Relaxed structures from a DFT study of an adlayer of CH3C on Al-terminated θ-CuAl2(001)

They can include metastable forms and reference structures, such as a clean host or a free molecule. Learned potentials proposed many of the starting structures, and made any amorphous part.

A slab (Al64C12Cu24H18), relaxed in rev-vdW-DF2 with the first 48 atoms held:
118
Lattice="12.0884 0 0 0 12.0884 0 0 0 25" pbc="T T F"
Al 3.979 0.957 6
Al 10.023 0.957 6
Al 0.957 2.065 6
Al 7.001 2.065 6
Al 5.088 3.979 6
Al 11.132 3.979 6
Al 2.065 5.088 6
Al 8.11 5.088 6
Al 3.979 7.001 6
Al 10.023 7.001 6
Al 0.957 8.11 6
Al 7.001 8.11 6
Al 5.088 10.023 6
Al 11.132 10.023 6
Al 2.065 11.132 6
Al 8.11 11.132 6
Cu 0 0 7.218
Cu 6.044 0 7.218
Cu 3.022 3.022 7.218
Cu 9.066 3.022 7.218
Cu 0 6.044 7.218
Cu 6.044 6.044 7.218
Cu 3.022 9.066 7.218
Cu 9.066 9.066 7.218
Al 2.065 0.957 8.435
Al 8.11 0.957 8.435
Al 5.088 2.065 8.435
Al 11.132 2.065 8.435
Al 0.957 3.979 8.435
Al 7.001 3.979 8.435
Al 3.979 5.088 8.435
Al 10.023 5.088 8.435
Al 2.065 7.001 8.435
Al 8.11 7.001 8.435
Al 5.088 8.11 8.435
Al 11.132 8.11 8.435
Al 0.957 10.023 8.435
Al 7.001 10.023 8.435
Al 3.979 11.132 8.435
Al 10.023 11.132 8.435
Cu 0 0 9.653
Cu 6.044 0 9.653
Cu 3.022 3.022 9.653
Cu 9.066 3.022 9.653
Cu 0 6.044 9.653
Cu 6.044 6.044 9.653
Cu 3.022 9.066 9.653
Cu 9.066 9.066 9.653
Al 3.951 0.951 10.804
Al 9.995 0.951 10.804
Al 5.124 3.978 10.812
Al 11.168 3.978 10.812
Al 3.926 6.981 10.829
Al 9.97 6.981 10.829
Al 0.995 8.101 10.822
Al 7.039 8.101 10.822
Al 5.12 10.024 10.777
Al 11.164 10.024 10.777
Al 1.022 2.034 10.898
Al 7.066 2.034 10.898
Al 1.981 5.03 10.929
Al 8.026 5.03 10.929
Al 2.039 11.123 10.865
Al 8.083 11.123 10.865
Cu 6.003 0.042 12.096
Cu 12.047 0.042 12.096
Cu 3.067 3.023 12.119
Cu 9.111 3.023 12.119
Cu 5.998 6.118 12.141
Cu 12.042 6.118 12.141
Cu 3.091 9.102 12.121
Cu 9.135 9.102 12.121
Al 5.172 2.245 13.087
Al 11.216 2.245 13.087
Al 3.932 5.215 13.094
Al 9.976 5.215 13.094
Al 5.348 8.476 13.066
Al 11.392 8.476 13.066
Al 3.928 11.313 13.112
Al 9.972 11.313 13.112
Al 1.887 7.317 13.352
Al 7.931 7.317 13.351
Al 1.274 10.433 13.518
Al 7.318 10.433 13.518
Al 1.739 1.37 13.645
Al 7.784 1.37 13.645
Al 1.285 4.402 13.658
Al 7.329 4.402 13.658
C 0.499 2.745 14.44
C 6.543 2.744 14.44
C 2.542 5.777 14.418
C 8.586 5.777 14.418
C 2.494 11.766 14.426
C 8.539 11.767 14.426
C 0.129 2.755 15.934
C 6.173 2.755 15.934
C 2.912 5.893 15.901
C 8.956 5.893 15.901
C 2.813 11.762 15.93
C 8.858 11.762 15.93
H 3.695 6.651 16.087
H 9.739 6.65 16.087
H 3.566 0.434 16.207
H 9.611 0.434 16.206
H 5.394 3.5 16.177
H 11.438 3.501 16.177
H 5.79 1.777 16.278
H 11.833 1.777 16.278
H 3.291 4.94 16.311
H 9.334 4.939 16.311
H 3.208 10.789 16.272
H 9.252 10.789 16.272
H 2.044 6.177 16.521
H 8.088 6.177 16.521
H 1.919 11.97 16.543
H 7.964 11.972 16.543
H 0.996 2.992 16.574
H 7.041 2.993 16.574

A slab (Al64C12Cu24H18), relaxed in rev-vdW-DF2 with the first 48 atoms held:
118
Lattice="12.0884 0 0 0 12.0884 0 0 0 25" pbc="T T F"
Al 3.979 0.957 6
Al 10.023 0.957 6
Al 0.957 2.065 6
Al 7.001 2.065 6
Al 5.088 3.979 6
Al 11.132 3.979 6
Al 2.065 5.088 6
Al 8.11 5.088 6
Al 3.979 7.001 6
Al 10.023 7.001 6
Al 0.957 8.11 6
Al 7.001 8.11 6
Al 5.088 10.023 6
Al 11.132 10.023 6
Al 2.065 11.132 6
Al 8.11 11.132 6
Cu 0 0 7.218
Cu 6.044 0 7.218
Cu 3.022 3.022 7.218
Cu 9.066 3.022 7.218
Cu 0 6.044 7.218
Cu 6.044 6.044 7.218
Cu 3.022 9.066 7.218
Cu 9.066 9.066 7.218
Al 2.065 0.957 8.435
Al 8.11 0.957 8.435
Al 5.088 2.065 8.435
Al 11.132 2.065 8.435
Al 0.957 3.979 8.435
Al 7.001 3.979 8.435
Al 3.979 5.088 8.435
Al 10.023 5.088 8.435
Al 2.065 7.001 8.435
Al 8.11 7.001 8.435
Al 5.088 8.11 8.435
Al 11.132 8.11 8.435
Al 0.957 10.023 8.435
Al 7.001 10.023 8.435
Al 3.979 11.132 8.435
Al 10.023 11.132 8.435
Cu 0 0 9.653
Cu 6.044 0 9.653
Cu 3.022 3.022 9.653
Cu 9.066 3.022 9.653
Cu 0 6.044 9.653
Cu 6.044 6.044 9.653
Cu 3.022 9.066 9.653
Cu 9.066 9.066 9.653
Al 3.918 0.931 10.81
Al 9.996 0.946 10.821
Al 7.021 2.087 10.814
Al 11.177 3.949 10.789
Al 5.107 4.011 10.798
Al 3.918 6.975 10.81
Al 9.995 6.99 10.821
Al 7.021 8.131 10.814
Al 11.177 9.993 10.789
Al 5.107 10.055 10.798
Al 1.042 2.006 10.907
Al 1.993 5.02 10.916
Al 8.069 5.082 10.881
Al 1.042 8.05 10.907
Al 1.993 11.064 10.916
Al 8.069 11.126 10.881
Cu 12.052 0.007 12.116
Cu 5.976 0.11 12.114
Cu 3.089 3.03 12.118
Cu 9.109 3.036 12.124
Cu 12.052 6.052 12.116
Cu 5.976 6.154 12.114
Cu 3.089 9.074 12.118
Cu 9.109 9.08 12.124
Al 11.252 2.256 13.06
Al 5.319 2.424 13.075
Al 9.978 5.21 13.096
Al 3.923 5.253 13.114
Al 11.252 8.3 13.06
Al 5.319 8.468 13.075
Al 3.923 11.297 13.114
Al 9.978 11.254 13.096
Al 7.903 1.231 13.339
Al 7.903 7.276 13.339
Al 7.276 4.369 13.508
Al 7.276 10.413 13.508
Al 1.779 1.405 13.65
Al 1.779 7.449 13.649
Al 1.29 4.435 13.659
Al 1.29 10.479 13.659
C 0.515 2.765 14.43
C 8.528 5.702 14.393
C 2.547 5.789 14.446
C 0.515 8.809 14.43
C 8.528 11.746 14.393
C 2.547 11.833 14.446
C 0.131 2.765 15.92
C 2.91 5.812 15.942
C 8.834 5.778 15.891
C 0.131 8.809 15.92
C 8.835 11.823 15.891
C 2.91 11.856 15.942
H 9.592 0.502 16.131
H 9.592 6.545 16.132
H 3.704 0.5 16.176
H 11.436 3.507 16.16
H 3.704 6.545 16.176
H 11.436 9.551 16.16
H 11.835 1.784 16.256
H 3.271 4.832 16.302
H 9.218 4.819 16.285
H 11.835 7.828 16.255
H 3.271 10.876 16.302
H 9.219 10.864 16.285
H 7.936 6.024 16.483
H 7.936 12.068 16.483
H 2.044 0.034 16.574
H 0.993 3 16.569
H 2.044 6.078 16.573
H 0.993 9.044 16.569

A slab (Al64C16Cu24H24), relaxed in rev-vdW-DF2 with the first 48 atoms held:
128
Lattice="12.0884 0 0 0 12.0884 0 0 0 25" pbc="T T F"
Al 3.979 0.957 6
Al 10.023 0.957 6
Al 0.957 2.065 6
Al 7.001 2.065 6
Al 5.088 3.979 6
Al 11.132 3.979 6
Al 2.065 5.088 6
Al 8.11 5.088 6
Al 3.979 7.001 6
Al 10.023 7.001 6
Al 0.957 8.11 6
Al 7.001 8.11 6
Al 5.088 10.023 6
Al 11.132 10.023 6
Al 2.065 11.132 6
Al 8.11 11.132 6
Cu 0 0 7.218
Cu 6.044 0 7.218
Cu 3.022 3.022 7.218
Cu 9.066 3.022 7.218
Cu 0 6.044 7.218
Cu 6.044 6.044 7.218
Cu 3.022 9.066 7.218
Cu 9.066 9.066 7.218
Al 2.065 0.957 8.435
Al 8.11 0.957 8.435
Al 5.088 2.065 8.435
Al 11.132 2.065 8.435
Al 0.957 3.979 8.435
Al 7.001 3.979 8.435
Al 3.979 5.088 8.435
Al 10.023 5.088 8.435
Al 2.065 7.001 8.435
Al 8.11 7.001 8.435
Al 5.088 8.11 8.435
Al 11.132 8.11 8.435
Al 0.957 10.023 8.435
Al 7.001 10.023 8.435
Al 3.979 11.132 8.435
Al 10.023 11.132 8.435
Cu 0 0 9.653
Cu 6.044 0 9.653
Cu 3.022 3.022 9.653
Cu 9.066 3.022 9.653
Cu 0 6.044 9.653
Cu 6.044 6.044 9.653
Cu 3.022 9.066 9.653
Cu 9.066 9.066 9.653
Al 3.94 0.944 10.791
Al 9.984 0.944 10.791
Al 5.127 3.966 10.791
Al 11.171 3.966 10.791
Al 3.939 6.988 10.791
Al 9.984 6.988 10.791
Al 5.127 10.01 10.791
Al 11.171 10.009 10.791
Al 1.029 2.023 10.904
Al 7.073 2.023 10.904
Al 1.993 5.045 10.904
Al 8.037 5.045 10.904
Al 1.03 8.068 10.904
Al 7.073 8.068 10.904
Al 1.994 11.09 10.904
Al 8.037 11.089 10.904
Cu 5.993 0.036 12.115
Cu 12.037 0.035 12.115
Cu 3.075 3.057 12.115
Cu 9.119 3.058 12.115
Cu 5.992 6.08 12.115
Cu 12.037 6.08 12.115
Cu 3.075 9.102 12.115
Cu 9.119 9.101 12.115
Al 5.185 2.286 13.075
Al 11.228 2.286 13.074
Al 3.883 5.308 13.073
Al 9.928 5.308 13.074
Al 5.184 8.33 13.074
Al 11.229 8.331 13.075
Al 3.883 11.352 13.074
Al 9.927 11.352 13.073
Al 1.761 1.446 13.658
Al 7.807 1.446 13.66
Al 1.261 4.468 13.66
Al 7.306 4.468 13.658
Al 1.763 7.49 13.659
Al 7.806 7.49 13.659
Al 1.263 10.513 13.66
Al 7.306 10.512 13.659
C 0.499 2.798 14.435
C 6.545 2.799 14.435
C 2.524 5.82 14.435
C 8.568 5.821 14.435
C 0.501 8.843 14.435
C 6.544 8.843 14.435
C 2.525 11.866 14.435
C 8.569 11.864 14.435
C 0.118 2.797 15.927
C 6.165 2.804 15.927
C 2.905 5.823 15.926
C 8.949 5.823 15.926
C 0.122 8.843 15.927
C 6.163 8.845 15.926
C 2.906 11.873 15.926
C 8.951 11.864 15.926
H 3.706 0.511 16.16
H 9.752 0.5 16.163
H 5.366 3.53 16.164
H 11.408 3.524 16.165
H 3.707 6.547 16.162
H 9.746 6.551 16.163
H 5.364 9.572 16.164
H 11.412 9.57 16.166
H 5.803 1.817 16.272
H 11.843 1.81 16.267
H 3.264 4.836 16.27
H 9.313 4.837 16.269
H 5.799 7.858 16.269
H 11.847 7.856 16.269
H 3.27 10.887 16.272
H 9.311 10.876 16.268
H 2.05 0.044 16.572
H 8.095 0.036 16.573
H 0.976 3.052 16.573
H 7.024 3.062 16.572
H 2.049 6.085 16.572
H 8.09 6.078 16.573
H 0.981 9.098 16.572
H 7.02 9.102 16.573

A slab (Al64C16Cu24H24), relaxed in rev-vdW-DF2 with the first 48 atoms held:
128
Lattice="12.0884 0 0 0 12.0884 0 0 0 25" pbc="T T F"
Al 3.979 0.957 6
Al 10.023 0.957 6
Al 0.957 2.065 6
Al 7.001 2.065 6
Al 5.088 3.979 6
Al 11.132 3.979 6
Al 2.065 5.088 6
Al 8.11 5.088 6
Al 3.979 7.001 6
Al 10.023 7.001 6
Al 0.957 8.11 6
Al 7.001 8.11 6
Al 5.088 10.023 6
Al 11.132 10.023 6
Al 2.065 11.132 6
Al 8.11 11.132 6
Cu 0 0 7.218
Cu 6.044 0 7.218
Cu 3.022 3.022 7.218
Cu 9.066 3.022 7.218
Cu 0 6.044 7.218
Cu 6.044 6.044 7.218
Cu 3.022 9.066 7.218
Cu 9.066 9.066 7.218
Al 2.065 0.957 8.435
Al 8.11 0.957 8.435
Al 5.088 2.065 8.435
Al 11.132 2.065 8.435
Al 0.957 3.979 8.435
Al 7.001 3.979 8.435
Al 3.979 5.088 8.435
Al 10.023 5.088 8.435
Al 2.065 7.001 8.435
Al 8.11 7.001 8.435
Al 5.088 8.11 8.435
Al 11.132 8.11 8.435
Al 0.957 10.023 8.435
Al 7.001 10.023 8.435
Al 3.979 11.132 8.435
Al 10.023 11.132 8.435
Cu 0 0 9.653
Cu 6.044 0 9.653
Cu 3.022 3.022 9.653
Cu 9.066 3.022 9.653
Cu 0 6.044 9.653
Cu 6.044 6.044 9.653
Cu 3.022 9.066 9.653
Cu 9.066 9.066 9.653
Al 3.955 0.946 10.788
Al 5.11 3.952 10.786
Al 11.174 3.952 10.832
Al 3.917 6.962 10.78
Al 9.977 7.006 10.821
Al 5.114 10.002 10.833
Al 11.177 10.02 10.802
Al 8.128 11.183 10.81
Al 10.074 1.042 10.861
Al 1.002 2.014 10.906
Al 7.088 2.043 10.914
Al 1.959 5.011 10.895
Al 8.04 5.068 10.896
Al 7.06 8.048 10.933
Al 1.011 8.058 10.901
Al 2.009 11.089 10.877
Cu 12.067 0.015 12.089
Cu 6.026 0.064 12.147
Cu 3.01 3.005 12.123
Cu 9.139 3.108 12.084
Cu 5.954 6.016 12.118
Cu 12.014 6.059 12.108
Cu 3.035 9.086 12.115
Cu 9.094 9.142 12.144
Al 3.835 11.397 13.046
Al 5.164 2.306 13.079
Al 3.796 5.22 13.064
Al 9.959 5.248 13.116
Al 11.21 8.315 13.072
Al 9.903 11.336 13.068
Al 4.997 8.107 13.164
Al 7 10.154 13.171
Al 1.579 1.387 13.649
Al 10.802 1.903 13.637
Al 7.335 4.432 13.648
Al 7.873 1.54 13.669
Al 1.116 4.371 13.656
Al 1.718 7.439 13.655
Al 7.723 7.376 13.654
Al 1.245 10.488 13.653
C 9.444 0.604 14.445
C 6.522 2.794 14.441
C 2.423 5.729 14.418
C 6.43 8.713 14.403
C 0.479 8.816 14.433
C 2.485 11.867 14.431
C 0.336 2.726 14.506
C 8.59 5.783 14.453
C 9.427 0.204 15.93
C 6.141 2.816 15.93
C 2.807 5.731 15.91
C 0.105 8.824 15.926
C 6.17 8.965 15.891
C 2.891 11.888 15.913
C 8.939 5.809 15.951
H 3.651 0.57 16.137
C 0.244 2.796 16.052
H 5.408 9.746 16.065
H 5.351 3.556 16.159
H 3.195 4.752 16.247
H 3.59 6.475 16.15
H 9.716 6.557 16.193
H 11.39 9.545 16.163
H 3.314 10.923 16.25
H 8.643 11.549 16.16
H 5.762 1.838 16.28
H 9.318 4.835 16.311
H 11.84 7.836 16.276
H 10.384 11.848 16.259
H 11.6 3.548 16.4
H 5.816 8.057 16.41
H 7.083 9.292 16.42
H 12.027 1.835 16.502
H 1.208 3.064 16.52
H 2.031 0.009 16.573
H 9.242 1.069 16.591
H 7 3.066 16.576
H 1.945 5.964 16.56
H 8.064 6.054 16.578
H 0.964 9.092 16.566

A slab (Al64C16Cu24H24), relaxed in rev-vdW-DF2 with the first 48 atoms held:
128
Lattice="12.0884 0 0 0 12.0884 0 0 0 25" pbc="T T F"
Al 3.979 0.957 6
Al 10.023 0.957 6
Al 0.957 2.065 6
Al 7.001 2.065 6
Al 5.088 3.979 6
Al 11.132 3.979 6
Al 2.065 5.088 6
Al 8.11 5.088 6
Al 3.979 7.001 6
Al 10.023 7.001 6
Al 0.957 8.11 6
Al 7.001 8.11 6
Al 5.088 10.023 6
Al 11.132 10.023 6
Al 2.065 11.132 6
Al 8.11 11.132 6
Cu 0 0 7.218
Cu 6.044 0 7.218
Cu 3.022 3.022 7.218
Cu 9.066 3.022 7.218
Cu 0 6.044 7.218
Cu 6.044 6.044 7.218
Cu 3.022 9.066 7.218
Cu 9.066 9.066 7.218
Al 2.065 0.957 8.435
Al 8.11 0.957 8.435
Al 5.088 2.065 8.435
Al 11.132 2.065 8.435
Al 0.957 3.979 8.435
Al 7.001 3.979 8.435
Al 3.979 5.088 8.435
Al 10.023 5.088 8.435
Al 2.065 7.001 8.435
Al 8.11 7.001 8.435
Al 5.088 8.11 8.435
Al 11.132 8.11 8.435
Al 0.957 10.023 8.435
Al 7.001 10.023 8.435
Al 3.979 11.132 8.435
Al 10.023 11.132 8.435
Cu 0 0 9.653
Cu 6.044 0 9.653
Cu 3.022 3.022 9.653
Cu 9.066 3.022 9.653
Cu 0 6.044 9.653
Cu 6.044 6.044 9.653
Cu 3.022 9.066 9.653
Cu 9.066 9.066 9.653
Al 5.108 3.932 10.837
Al 11.152 3.932 10.837
Al 3.909 6.978 10.801
Al 9.953 6.977 10.801
Al 5.118 10.014 10.837
Al 11.163 10.014 10.837
Al 2.096 11.178 10.785
Al 8.141 11.178 10.784
Al 4.049 1.041 10.861
Al 10.093 1.041 10.861
Al 1.021 2.035 10.905
Al 7.065 2.035 10.905
Al 1.96 5.039 10.887
Al 8.004 5.038 10.887
Al 0.997 8.038 10.933
Al 7.041 8.038 10.933
Cu 0.024 0.05 12.124
Cu 6.068 0.051 12.124
Cu 3.032 3.066 12.081
Cu 9.076 3.067 12.081
Cu 5.929 5.997 12.109
Cu 11.973 5.997 12.109
Cu 3.013 9.127 12.146
Cu 9.057 9.127 12.146
Al 3.804 11.362 13.04
Al 9.849 11.362 13.04
Al 3.826 5.169 13.104
Al 9.87 5.169 13.105
Al 4.962 8.076 13.172
Al 11.008 8.077 13.169
Al 0.92 10.125 13.164
Al 6.964 10.124 13.161
Al 1.681 1.48 13.647
Al 7.726 1.48 13.647
Al 4.722 1.923 13.645
Al 10.767 1.924 13.645
Al 1.136 4.34 13.642
Al 7.18 4.339 13.642
Al 1.628 7.32 13.652
Al 7.672 7.319 13.651
C 3.339 0.639 14.416
C 9.384 0.64 14.415
C 2.445 5.686 14.44
C 8.488 5.686 14.44
C 0.354 8.678 14.4
C 6.399 8.678 14.399
C 0.325 2.708 14.501
C 6.369 2.707 14.501
C 3.328 0.232 15.899
C 9.376 0.233 15.899
C 2.81 5.708 15.936
C 8.849 5.706 15.937
C 0.101 8.936 15.888
C 6.155 8.942 15.888
C 0.243 2.792 16.047
C 6.287 2.788 16.047
H 5.369 9.698 16.065
H 11.396 9.686 16.063
H 2.551 11.566 16.13
H 8.6 11.568 16.132
H 3.57 6.473 16.178
H 9.608 6.471 16.182
H 4.29 11.886 16.228
H 10.339 11.887 16.226
H 3.22 4.741 16.284
H 9.259 4.739 16.285
H 5.542 3.528 16.395
H 11.584 3.53 16.393
H 5.84 8.029 16.425
H 11.879 8.019 16.421
H 1.005 9.306 16.404
H 7.065 9.306 16.398
H 6.003 1.824 16.504
H 12.05 1.827 16.506
H 1.203 3.084 16.507
H 7.248 3.077 16.508
H 3.133 1.092 16.563
H 9.183 1.094 16.563
H 1.936 5.923 16.576
H 7.973 5.92 16.574

A slab (Al64C18Cu24H27), relaxed in rev-vdW-DF2 with the first 48 atoms held:
133
Lattice="12.0884 0 0 0 12.0884 0 0 0 25" pbc="T T F"
Al 3.979 0.957 6
Al 10.023 0.957 6
Al 0.957 2.065 6
Al 7.001 2.065 6
Al 5.088 3.979 6
Al 11.132 3.979 6
Al 2.065 5.088 6
Al 8.11 5.088 6
Al 3.979 7.001 6
Al 10.023 7.001 6
Al 0.957 8.11 6
Al 7.001 8.11 6
Al 5.088 10.023 6
Al 11.132 10.023 6
Al 2.065 11.132 6
Al 8.11 11.132 6
Cu 0 0 7.218
Cu 6.044 0 7.218
Cu 3.022 3.022 7.218
Cu 9.066 3.022 7.218
Cu 0 6.044 7.218
Cu 6.044 6.044 7.218
Cu 3.022 9.066 7.218
Cu 9.066 9.066 7.218
Al 2.065 0.957 8.435
Al 8.11 0.957 8.435
Al 5.088 2.065 8.435
Al 11.132 2.065 8.435
Al 0.957 3.979 8.435
Al 7.001 3.979 8.435
Al 3.979 5.088 8.435
Al 10.023 5.088 8.435
Al 2.065 7.001 8.435
Al 8.11 7.001 8.435
Al 5.088 8.11 8.435
Al 11.132 8.11 8.435
Al 0.957 10.023 8.435
Al 7.001 10.023 8.435
Al 3.979 11.132 8.435
Al 10.023 11.132 8.435
Cu 0 0 9.653
Cu 6.044 0 9.653
Cu 3.022 3.022 9.653
Cu 9.066 3.022 9.653
Cu 0 6.044 9.653
Cu 6.044 6.044 9.653
Cu 3.022 9.066 9.653
Cu 9.066 9.066 9.653
Al 3.933 0.915 10.759
Al 9.988 0.938 10.794
Al 7.016 2.089 10.833
Al 11.124 4.012 10.817
Al 3.969 6.99 10.751
Al 10.022 6.992 10.797
Al 5.103 10.026 10.808
Al 0.992 2.046 10.851
Al 5.067 4.005 10.863
Al 2.084 5.009 10.883
Al 8.043 5.062 10.915
Al 0.952 8.146 10.851
Al 7.041 8.077 10.876
Al 11.083 10.062 10.899
Al 8.09 11.047 10.918
Al 1.965 11.092 10.906
Cu 12.011 0.074 12.077
Cu 3.056 2.948 12.075
Cu 0.208 6.044 12.147
Cu 5.958 6.09 12.08
Cu 9.119 8.973 12.115
Cu 6.076 12.078 12.12
Cu 9.099 3.131 12.18
Cu 2.997 9.11 12.151
Al 11.256 2.311 13.048
Al 5.161 8.358 13.049
Al 8.306 0.948 13.071
Al 5.231 2.072 13.063
Al 2.448 6.92 13.1
Al 3.897 11.357 13.061
Al 9.859 5.348 13.353
Al 11.159 8.187 13.369
Al 1.742 1.392 13.624
Al 7.19 4.422 13.638
Al 4.386 4.652 13.574
Al 7.506 10.333 13.643
Al 10.391 10.873 13.618
Al 1.495 4.301 13.739
Al 7.673 7.41 13.653
Al 1.202 10.587 13.664
C 11.467 6.303 13.941
C 5.701 3.402 14.431
C 6.493 8.831 14.441
C 8.757 11.677 14.431
C 2.552 11.844 14.431
C 0.505 2.744 14.454
C 2.87 5.553 14.456
C 8.315 5.758 14.533
C 11.748 9.706 14.515
C 11.996 6.219 15.368
H 0.7 6.956 15.575
H 0.318 5.235 15.662
C 0.06 2.627 15.921
C 5.729 3.058 15.926
C 3.196 5.844 15.932
C 6.104 8.91 15.924
C 2.918 11.865 15.924
C 8.78 12.031 15.927
C 11.761 9.553 16.047
C 8.5 5.844 16.054
H 4.187 6.318 16.06
H 11.184 6.423 16.087
H 5.37 9.711 16.129
H 3.738 0.481 16.156
H 9.49 0.755 16.164
H 11.817 1.603 16.176
H 6.478 2.283 16.168
H 11.303 3.295 16.171
H 7.791 0.275 16.29
H 4.756 2.676 16.287
H 5.654 7.973 16.296
H 3.247 10.874 16.287
H 2.471 6.519 16.418
H 9.098 6.718 16.37
H 0.544 8.985 16.417
H 10.864 9.033 16.433
H 3.215 4.92 16.535
H 8.996 4.95 16.475
H 2.063 0.071 16.557
H 0.873 2.874 16.626
H 5.97 3.934 16.552
H 7.531 5.935 16.576
H 6.976 9.113 16.57
H 11.792 10.532 16.556
H 9.067 11.169 16.553

A slab (Al64C18Cu24H27), relaxed in rev-vdW-DF2 with the first 48 atoms held:
133
Lattice="12.0884 0 0 0 12.0884 0 0 0 25" pbc="T T F"
Al 3.979 0.957 6
Al 10.023 0.957 6
Al 0.957 2.065 6
Al 7.001 2.065 6
Al 5.088 3.979 6
Al 11.132 3.979 6
Al 2.065 5.088 6
Al 8.11 5.088 6
Al 3.979 7.001 6
Al 10.023 7.001 6
Al 0.957 8.11 6
Al 7.001 8.11 6
Al 5.088 10.023 6
Al 11.132 10.023 6
Al 2.065 11.132 6
Al 8.11 11.132 6
Cu 0 0 7.218
Cu 6.044 0 7.218
Cu 3.022 3.022 7.218
Cu 9.066 3.022 7.218
Cu 0 6.044 7.218
Cu 6.044 6.044 7.218
Cu 3.022 9.066 7.218
Cu 9.066 9.066 7.218
Al 2.065 0.957 8.435
Al 8.11 0.957 8.435
Al 5.088 2.065 8.435
Al 11.132 2.065 8.435
Al 0.957 3.979 8.435
Al 7.001 3.979 8.435
Al 3.979 5.088 8.435
Al 10.023 5.088 8.435
Al 2.065 7.001 8.435
Al 8.11 7.001 8.435
Al 5.088 8.11 8.435
Al 11.132 8.11 8.435
Al 0.957 10.023 8.435
Al 7.001 10.023 8.435
Al 3.979 11.132 8.435
Al 10.023 11.132 8.435
Cu 0 0 9.653
Cu 6.044 0 9.653
Cu 3.022 3.022 9.653
Cu 9.066 3.022 9.653
Cu 0 6.044 9.653
Cu 6.044 6.044 9.653
Cu 3.022 9.066 9.653
Cu 9.066 9.066 9.653
Al 3.91 0.941 10.797
Al 9.988 0.937 10.756
Al 5.095 3.982 10.775
Al 11.182 3.954 10.809
Al 8.079 5.041 10.845
Al 3.954 6.99 10.797
Al 9.982 7.012 10.773
Al 5.102 10.002 10.85
Al 11.179 10.003 10.776
Al 1.034 2.019 10.915
Al 7.071 2.029 10.882
Al 1.993 5.045 10.916
Al 1.04 8.059 10.915
Al 7.072 8.108 10.917
Al 2.002 11.04 10.923
Al 8.021 11.108 10.874
Cu 12.042 0.011 12.091
Cu 5.949 0.065 12.095
Cu 9.121 3.047 12.075
Cu 3.055 3.086 12.144
Cu 6.126 6.074 12.082
Cu 11.982 6.091 12.089
Cu 9.106 9.146 12.095
Cu 3.133 9.009 12.17
Al 5.22 2.344 13.032
Al 9.852 5.303 13.02
Al 9.911 11.379 13.047
Al 11.124 2.169 13.094
Al 11.167 8.347 13.068
Al 3.881 11.332 13.087
Al 3.658 5.219 13.368
Al 5.125 8.066 13.399
Al 1.71 1.407 13.646
Al 1.019 4.386 13.619
Al 1.244 10.503 13.643
Al 7.273 10.613 13.599
Al 7.865 1.557 13.659
Al 1.637 7.481 13.665
Al 7.928 7.668 13.765
Al 7.106 4.68 13.917
C 5.329 6.055 13.944
C 0.386 2.688 14.436
C 6.546 2.834 14.441
C 8.62 5.901 14.435
C 0.426 8.874 14.431
C 2.507 11.845 14.433
C 8.561 11.936 14.397
C 2.117 5.761 14.515
C 6.571 8.987 14.457
C 5.689 6.007 15.455
H 6.084 5.039 15.838
H 6.417 6.769 15.764
C 6.077 2.543 15.885
C 0.05 2.693 15.937
C 9.167 5.834 15.878
C 0.046 8.927 15.921
C 6.205 9.285 15.936
C 2.86 11.847 15.93
C 8.918 11.866 15.894
H 5.869 1.468 16.046
C 2.23 5.795 16.049
H 10.079 6.442 16.024
H 4.776 6.163 16.051
H 11.349 9.675 16.136
H 5.723 10.275 16.053
H 3.644 0.494 16.184
H 9.738 0.464 16.173
H 5.147 3.076 16.162
H 11.318 3.388 16.192
H 9.436 4.803 16.176
H 9.239 10.854 16.203
H 11.826 1.695 16.296
H 11.757 7.959 16.296
H 3.229 10.864 16.277
H 2.775 6.679 16.428
H 5.497 8.564 16.382
H 8.06 0.039 16.538
H 2.737 4.904 16.464
H 1.235 5.831 16.529
H 1.986 0.004 16.56
H 6.836 2.825 16.638
H 0.914 2.989 16.555
H 8.436 6.189 16.628
H 0.91 9.19 16.558
H 7.092 9.299 16.594
